Relaxed structures: Pm-3m RbCaF3(110) on I-42d CuGaS2(110)

3 cells of RbCaF3(110) on 2 of CuGaS2(110), with [1-11] along [1-10]; the film is strained by −2.4% and −3.8% in the plane and +2.5% along its normal. The learned potential PET-MAD placed the film on the substrate, for up to three pairs of terminations. DFT then relaxed up to 6 Å on each side of the interface, with the rest of the substrate held and the rest of the film rigid, and the same atoms of each slab alone.

The interface (18 Ca, 24 Cu, 54 F, 24 Ga, 18 Rb and 48 S atoms), relaxed in r2SCAN+rVV10:
186
Lattice="4.3727 6.0972 0 -8.5019 6.0972 0 0 0 56" pbc="T T F"
S -3.189 2.337 7.547
S -5.254 8.434 7.547
S -7.486 5.406 7.871
S -1.048 5.406 7.871
Cu -1.369 3.237 8.4
Ga -5.573 6.471 8.392
Ga 0.864 6.471 8.392
Cu -3.434 9.334 8.4
Cu -6.149 8.968 9.568
Cu 0.289 8.968 9.568
S -4.242 5.25 9.746
S 2.195 5.25 9.746
Ga -2.126 6.092 9.744
Ga 4.312 6.092 9.744
S 0.088 2.283 9.779
S -1.976 8.38 9.779
S -3.174 2.287 11.613
Ga -1.013 3.061 11.623
S -7.455 5.346 11.63
S -1.018 5.346 11.63
Cu -5.294 6.093 11.608
Cu 1.143 6.093 11.608
S -5.239 8.384 11.613
Ga -3.078 9.158 11.623
Cu 0 0 13.499
S 0.029 2.285 13.501
Ga -4.251 3.049 13.499
Ga 2.186 3.049 13.499
S -4.22 5.337 13.497
S 2.218 5.337 13.497
Cu -2.065 6.097 13.499
S -2.035 8.382 13.501
S -3.187 2.288 15.376
Cu -1.032 3.049 15.375
S -1.003 5.334 15.373
Ga -5.283 6.097 15.375
Ga 1.154 6.097 15.375
S -5.252 8.385 15.376
Cu -3.097 9.146 15.375
S -3.067 11.431 15.373
S 0.031 2.288 17.249
S -2.033 8.385 17.249
Ga 0 0 17.25
Cu -4.251 3.049 17.25
Cu 2.186 3.049 17.25
S -4.221 5.334 17.252
S 2.216 5.334 17.252
Ga -2.065 6.097 17.25
Ga -1.032 3.049 19.126
S -7.438 5.337 19.128
S -1.001 5.337 19.128
Cu -5.283 6.097 19.126
Cu 1.154 6.097 19.126
S -5.254 8.382 19.124
S 1.183 8.382 19.124
Ga -3.097 9.146 19.126
Cu 0 0 21.002
S 0.029 2.285 21.004
Ga -4.251 3.049 21.002
Ga 2.186 3.049 21.002
S -4.22 5.337 21
S 2.218 5.337 21
Cu -2.065 6.097 21.002
S -2.035 8.382 21.004
S -3.187 2.288 22.88
Cu -1.032 3.049 22.878
S -1.003 5.334 22.876
Ga -5.283 6.097 22.878
Ga 1.154 6.097 22.878
S -5.252 8.385 22.88
Cu -3.097 9.146 22.878
S -3.067 11.431 22.876
Ga -0.009 0.015 24.74
Cu 2.129 3.066 24.711
S -2.011 8.376 24.727
S -0.014 2.3 24.75
Cu -4.237 3.057 24.762
S -4.21 5.337 24.778
S 2.199 5.346 24.787
Ga -2.047 6.09 24.756
S -5.274 8.324 26.534
S -7.378 5.309 26.576
Ga -3.158 9.128 26.55
Ga -1.053 3.049 26.672
S -0.994 5.346 26.668
S 1.156 8.364 26.658
Cu -5.169 6.025 26.773
Cu 1.228 6.069 26.769
Cu -2.604 6.153 28.002
Cu 4.028 6.183 27.987
Ga 2.15 3.182 28.268
S 0.092 2.246 28.437
Ga -0.111 9.149 28.367
S -2.25 8.35 28.488
S -4.441 5.248 28.815
S 2.151 5.355 28.754
F -5.525 8.606 29.84
F 0.3 8.189 29.921
F -1.421 3.074 30.741
F -7.68 6.689 31.181
Ca -5.499 6.849 31.221
Ca -1.109 6.889 31.287
Ca 2.986 7.064 31.264
Rb -3.412 9.912 31.403
F -3.313 6.948 31.527
Rb 0.924 3.778 31.617
Rb -3.469 4.011 31.783
F 0.936 6.524 31.884
F 3.225 5.247 32.763
F -1.186 8.481 32.781
F -5.65 5.357 32.871
F -1.356 5.403 32.938
F -5.561 8.31 32.898
F -1.212 2.015 33.233
Ca -1.26 3.809 34.515
F 0.889 3.895 34.534
Rb -7.662 6.825 34.526
Rb -3.371 6.878 34.537
Ca -5.47 9.921 34.477
Ca -1.201 9.915 34.512
F -3.424 3.847 34.608
Rb 0.956 6.855 34.615
F -3.333 9.803 34.556
F -1.285 2.294 36.108
F -5.536 5.342 36.108
F -1.244 5.342 36.108
F 3.047 5.342 36.108
F -5.495 8.391 36.108
F -1.204 8.391 36.108
Rb -3.41 3.818 37.717
Rb 0.881 3.818 37.717
F -7.662 6.867 37.717
Ca -5.516 6.867 37.717
F -3.37 6.867 37.717
Ca -1.224 6.867 37.717
F 0.922 6.867 37.717
Ca 3.067 6.867 37.717
Rb -3.329 9.915 37.717
F -1.285 2.294 39.326
F -5.536 5.342 39.326
F -1.244 5.342 39.326
F 3.047 5.342 39.326
F -5.495 8.391 39.326
F -1.204 8.391 39.326
F -3.41 3.818 40.934
Ca -1.265 3.818 40.934
F 0.881 3.818 40.934
Rb -7.662 6.867 40.934
Rb -3.37 6.867 40.934
Rb 0.922 6.867 40.934
Ca -5.475 9.915 40.934
F -3.329 9.915 40.934
Ca -1.184 9.915 40.934
F -1.285 2.294 42.543
F -5.536 5.342 42.543
F -1.244 5.342 42.543
F 3.047 5.342 42.543
F -5.495 8.391 42.543
F -1.204 8.391 42.543
Rb -3.405 3.793 44.083
Rb 0.886 3.793 44.083
F -7.664 6.875 44.133
F -3.373 6.875 44.133
F 0.919 6.875 44.133
Rb -3.324 9.89 44.083
Ca -5.519 6.861 44.167
Ca -1.228 6.861 44.167
Ca 3.064 6.861 44.167
F -5.536 5.125 45.57
F -1.244 5.125 45.57
F 3.047 5.125 45.57
F -1.297 2.227 45.864
F -5.507 8.324 45.864
F -1.216 8.324 45.864
Rb -7.672 6.826 47.209
Rb -3.38 6.826 47.209
Rb 0.911 6.826 47.209
Ca -1.27 3.906 47.396
Ca -5.481 10.004 47.396
Ca -1.189 10.004 47.396
F -3.417 3.463 47.624
F 0.875 3.463 47.624
F -3.336 9.561 47.624
F -5.531 5.786 48.414
F -1.24 5.786 48.414
F 3.052 5.786 48.414

The strained slab of Pm-3m RbCaF3(110) alone (18 Ca, 54 F and 18 Rb atoms), relaxed in r2SCAN+rVV10:
90
Lattice="4.3727 6.0972 0 -8.5019 6.0972 0 0 0 32" pbc="T T F"
F -1.297 2.74 6.944
F -5.504 8.841 6.947
F -1.218 8.835 6.94
F -3.388 6.532 7.748
F -7.678 6.548 7.763
F 0.902 6.541 7.755
Ca -5.529 6.958 7.944
Ca -1.244 6.954 7.941
Ca 3.049 6.956 7.943
Rb -3.44 3.77 8.116
Rb 0.854 3.775 8.115
Rb -3.352 9.876 8.116
F -5.563 5.271 9.468
F -1.268 5.274 9.472
F 3.024 5.271 9.468
F -1.313 2.067 9.778
F -5.501 8.163 9.781
F -1.225 8.167 9.775
F -3.429 3.833 11.206
Ca -1.283 3.809 11.163
F 0.863 3.823 11.195
Ca -5.492 9.908 11.163
F -3.346 9.93 11.212
Ca -1.201 9.909 11.163
Rb -7.673 6.839 11.262
Rb -3.381 6.842 11.271
Rb 0.904 6.837 11.258
F -1.302 2.292 12.786
F -5.553 5.34 12.786
F -1.261 5.34 12.786
F 3.03 5.34 12.786
F -5.512 8.389 12.786
F -1.22 8.389 12.786
Rb -3.427 3.816 14.395
Rb 0.864 3.816 14.395
F -7.678 6.865 14.395
Ca -5.532 6.865 14.395
F -3.387 6.865 14.395
Ca -1.241 6.865 14.395
F 0.905 6.865 14.395
Ca 3.051 6.865 14.395
Rb -3.346 9.913 14.395
F -1.302 2.292 16.004
F -5.553 5.34 16.004
F -1.261 5.34 16.004
F 3.03 5.34 16.004
F -5.512 8.389 16.004
F -1.22 8.389 16.004
F -3.427 3.816 17.613
Ca -1.281 3.816 17.613
F 0.864 3.816 17.613
Rb -7.678 6.865 17.613
Rb -3.387 6.865 17.613
Rb 0.905 6.865 17.613
Ca -5.492 9.913 17.613
F -3.346 9.913 17.613
Ca -1.2 9.913 17.613
F -1.302 2.292 19.221
F -5.553 5.34 19.221
F -1.261 5.34 19.221
F 3.03 5.34 19.221
F -5.512 8.389 19.221
F -1.22 8.389 19.221
Rb -3.422 3.791 20.761
Rb 0.869 3.791 20.761
F -7.681 6.873 20.811
Ca -5.536 6.859 20.845
F -3.389 6.873 20.811
Ca -1.244 6.859 20.845
F 0.902 6.873 20.811
Ca 3.047 6.859 20.845
Rb -3.341 9.889 20.761
F -5.552 5.123 22.248
F -1.261 5.123 22.248
F 3.031 5.123 22.248
F -1.314 2.225 22.543
F -5.524 8.322 22.543
F -1.232 8.322 22.543
Rb -7.689 6.824 23.887
Rb -3.397 6.824 23.887
Rb 0.894 6.824 23.887
Ca -1.287 3.905 24.074
Ca -5.497 10.002 24.074
Ca -1.206 10.002 24.074
F -3.433 3.462 24.302
F 0.858 3.462 24.302
F -3.352 9.559 24.302
F -5.548 5.784 25.093
F -1.256 5.784 25.093
F 3.035 5.784 25.093
